Relaxed point defects in ScBiS3 (Pnma)

Each is one defect in a periodic cell, named by the atoms that it adds and removes. Nearby atoms may have rearranged, and its site needn't be the most stable one. Unless it was free, the lattice is the bulk crystal's, which may come from another functional.

Sc in place of one S atom (Bi12S35Sc13, charge -2, atomic moments summing to 0.7 μB), relaxed in r2SCAN+rVV10:
60
Lattice="9.3172 -3.8267 0 0 -11.48 0 0 0 -13.01" pbc="T T T"
S 6.277 -10.477 -12.755
S 6.32 -6.655 -12.76
S 6.314 -2.901 -12.802
Sc 1.643 -6.619 -12.562
Sc 1.635 -2.9 -12.564
Sc 1.657 -10.473 -12.375
S 0.153 -8.561 -11.656
S 0.186 -4.756 -11.564
S 0.217 -0.934 -11.589
Bi 4.468 -12.278 -11.045
Bi 4.462 -8.618 -10.926
Bi 4.652 -4.673 -10.654
S 2.829 -6.669 -10.291
S 2.862 -2.8 -10.308
S 6.806 -3.001 -9.524
S 7.12 -10.572 -9.328
S 7.074 -6.788 -9.345
Bi 0.587 -9.086 -9.119
Bi 8.854 -4.394 -8.927
Sc 3.153 -10.545 -8.779
Bi 8.734 -8.705 -8.81
S 4.571 -12.413 -7.942
S 4.563 -8.703 -7.906
S 4.564 -4.834 -7.921
Sc 6.23 -10.642 -6.955
Sc 6.079 -6.654 -7.018
Sc 6.122 -2.893 -7.031
S 1.622 -10.552 -6.763
S 1.467 -6.725 -6.785
S 1.49 -2.844 -6.838
S 7.682 -4.757 -6.298
S 7.659 -12.537 -6.159
S 7.656 -8.619 -6.224
Sc 3.003 -4.795 -5.961
Sc 3.092 -8.585 -5.857
Sc 3.119 -12.491 -5.84
S 4.546 -10.528 -4.963
S 4.505 -6.685 -4.993
S 4.509 -2.922 -5.015
Bi 0.053 -6.723 -4.596
Bi 0.108 -2.868 -4.615
Bi 0.02 -10.52 -4.108
S 1.698 -4.787 -3.776
S 1.735 -8.612 -3.708
S 1.759 -0.972 -3.709
S 6.65 -12.432 -2.808
S 6.674 -8.585 -2.811
S 6.685 -4.766 -2.831
Bi 4.989 -10.49 -2.127
Bi 4.981 -2.882 -2.059
Bi 5.008 -6.67 -2.046
S 9.3 -10.513 -1.469
S 0.018 -2.853 -1.479
S 0.045 -10.486 -1.422
Sc 7.85 -12.384 -0.541
Sc 7.938 -8.582 -0.535
Sc 7.913 -4.804 -0.533
S 3.195 -12.362 -0.373
S 3.244 -4.749 -0.373
S 3.225 -8.606 -0.335

Bi in place of one S atom (Bi13S35Sc12, charge -1), relaxed in r2SCAN+rVV10:
60
Lattice="9.3172 -3.8267 0 0 -11.48 0 0 0 -13.01" pbc="T T T"
S 6.206 -6.68 -12.754
Sc 1.499 -10.531 -12.707
S 6.182 -10.516 -12.7
S 6.204 -2.913 -12.749
Sc 1.481 -6.692 -12.55
Sc 1.491 -2.862 -12.551
S 0.091 -8.585 -11.581
S 0.092 -4.778 -11.56
S 0.084 -0.985 -11.599
Bi 4.389 -8.595 -10.889
Bi 4.42 -4.777 -10.946
Bi 4.407 -12.443 -10.834
S 2.729 -6.646 -10.258
S 2.731 -2.91 -10.253
Bi 2.389 -10.509 -9.911
S 7.424 -14.352 -9.261
S 7.399 -10.504 -9.252
S 7.431 -6.698 -9.244
Bi 9.083 -12.421 -8.6
Bi 9.109 -8.608 -8.607
Bi 9.098 -4.786 -8.562
S 4.8 -4.787 -7.983
S 4.815 -12.443 -7.925
S 4.822 -8.591 -7.939
Sc 6.182 -6.69 -6.961
Sc 6.177 -2.876 -6.97
Sc 6.182 -10.512 -6.947
S 1.523 -10.529 -6.786
S 1.539 -6.706 -6.83
S 1.544 -2.86 -6.827
S 7.819 -12.447 -6.165
S 7.841 -8.606 -6.186
S 7.822 -4.777 -6.162
Sc 3.178 -4.788 -6.051
Sc 3.183 -12.444 -5.996
Sc 3.185 -8.606 -6.018
S 4.559 -10.519 -5.023
S 4.556 -6.689 -5.039
S 4.559 -2.884 -5.039
Bi 0.22 -10.52 -4.438
Bi 0.252 -6.7 -4.406
Bi 0.257 -2.872 -4.395
S 1.941 -4.789 -3.762
S 1.922 -8.614 -3.746
S 1.921 -0.953 -3.73
S 6.549 -12.423 -2.769
S 6.558 -8.625 -2.776
S 6.572 -4.806 -2.823
Bi 4.898 -6.7 -2.074
Bi 4.91 -2.885 -2.082
Bi 4.879 -10.528 -2.038
S 9.14 -14.333 -1.529
S 9.208 -10.52 -1.502
S 9.234 -6.72 -1.516
Sc 7.8 -12.447 -0.483
Sc 7.812 -8.608 -0.507
Sc 7.824 -4.786 -0.532
S 3.161 -12.45 -0.332
S 3.138 -8.587 -0.347
S 3.141 -4.782 -0.335

Bi in place of one Sc atom (Bi13S36Sc11, charge +2), loosely relaxed in r2SCAN+rVV10:
60
Lattice="9.3172 -3.8267 0 0 -11.48 0 0 0 -13.01" pbc="T T T"
S 6.148 -10.502 -12.711
S 6.151 -6.729 -12.7
S 6.139 -2.849 -12.715
Sc 1.501 -6.62 -12.56
Bi 1.471 -10.517 -12.531
Sc 1.494 -2.929 -12.541
S 0.059 -8.575 -11.534
S 0.099 -4.783 -11.531
S 0.063 -0.976 -11.524
Bi 4.525 -12.485 -10.864
Bi 4.506 -8.546 -10.866
Bi 4.43 -4.774 -10.876
S 2.745 -6.698 -10.265
S 2.755 -2.852 -10.254
S 2.792 -10.511 -10.237
S 7.425 -10.536 -9.276
S 7.429 -6.698 -9.269
S 7.422 -14.355 -9.248
Bi 9.082 -12.443 -8.494
Bi 9.095 -8.621 -8.542
Bi 9.078 -4.79 -8.481
S 4.761 -12.433 -7.995
S 4.762 -8.629 -7.995
S 4.766 -4.797 -7.979
Sc 6.172 -10.528 -6.996
Sc 6.159 -6.707 -7.009
Sc 6.148 -2.884 -6.997
S 1.547 -10.528 -6.842
S 1.527 -6.703 -6.813
S 1.52 -2.878 -6.811
S 7.785 -12.451 -6.161
S 7.791 -8.619 -6.189
S 7.779 -4.793 -6.153
Sc 3.17 -12.457 -6.02
Sc 3.17 -8.606 -6.02
Sc 3.162 -4.79 -6.025
S 4.561 -10.531 -5.049
S 4.563 -6.706 -5.035
S 4.558 -2.878 -5.038
Bi 0.255 -10.534 -4.483
Bi 0.245 -6.696 -4.416
Bi 0.247 -2.879 -4.408
S 1.918 -8.625 -3.749
S 1.929 -4.79 -3.74
S 1.925 -0.958 -3.742
S 6.574 -12.47 -2.795
S 6.594 -8.609 -2.787
S 6.575 -4.757 -2.766
Bi 4.917 -10.528 -2.181
Bi 4.902 -6.706 -2.156
Bi 4.849 -2.876 -2.141
S 9.148 -14.359 -1.534
S 9.197 -10.53 -1.478
S 9.194 -6.675 -1.465
Sc 7.727 -12.362 -0.494
Sc 7.821 -8.612 -0.485
Sc 7.733 -4.842 -0.469
S 3.173 -12.468 -0.299
S 3.169 -8.558 -0.333
S 3.157 -4.771 -0.31

Bi in place of one Sc atom (Bi13S36Sc11, charge +1, atomic moments summing to 0.7 μB), loosely relaxed in r2SCAN+rVV10:
60
Lattice="9.3172 -3.8267 0 0 -11.48 0 0 0 -13.01" pbc="T T T"
S 6.148 -10.507 -12.707
S 6.174 -6.706 -12.706
S 6.172 -2.877 -12.709
Bi 1.471 -10.519 -12.532
Sc 1.512 -6.644 -12.545
Sc 1.514 -2.918 -12.536
S 0.033 -8.537 -11.528
S 0.103 -4.785 -11.539
S 0.039 -1.025 -11.532
Bi 4.512 -12.48 -10.891
Bi 4.502 -8.552 -10.891
Bi 4.42 -4.776 -10.899
S 2.828 -10.514 -10.2
S 2.751 -6.699 -10.248
S 2.761 -2.853 -10.243
S 7.419 -14.355 -9.255
S 7.41 -10.527 -9.262
S 7.419 -6.699 -9.259
Bi 9.086 -8.618 -8.553
Bi 9.075 -12.438 -8.526
Bi 9.08 -4.79 -8.517
S 4.77 -12.436 -7.976
S 4.765 -8.62 -7.972
S 4.77 -4.794 -7.974
Sc 6.17 -10.523 -6.979
Sc 6.162 -6.706 -6.992
Sc 6.155 -2.879 -6.99
S 1.538 -10.529 -6.866
S 1.514 -6.702 -6.823
S 1.512 -2.876 -6.823
S 7.797 -12.446 -6.164
S 7.803 -8.617 -6.178
S 7.795 -4.791 -6.164
Sc 3.157 -12.451 -6.025
Sc 3.151 -8.61 -6.021
Sc 3.152 -4.788 -6.03
S 4.546 -10.528 -5.042
S 4.55 -6.705 -5.041
S 4.549 -2.876 -5.044
Bi 0.248 -10.528 -4.478
Bi 0.25 -6.697 -4.412
Bi 0.25 -2.88 -4.407
S 1.915 -8.624 -3.737
S 1.929 -4.79 -3.737
S 1.915 -0.954 -3.74
S 6.537 -12.442 -2.783
S 6.571 -8.619 -2.779
S 6.569 -4.783 -2.785
Bi 4.883 -10.519 -2.131
Bi 4.891 -6.709 -2.135
Bi 4.864 -2.879 -2.1
S 9.1 -14.341 -1.576
S 9.207 -10.524 -1.477
S 9.219 -6.697 -1.476
Sc 7.747 -12.379 -0.503
Sc 7.815 -8.607 -0.488
Sc 7.765 -4.829 -0.506
S 3.224 -12.532 -0.306
S 3.223 -8.5 -0.317
S 3.158 -4.781 -0.317
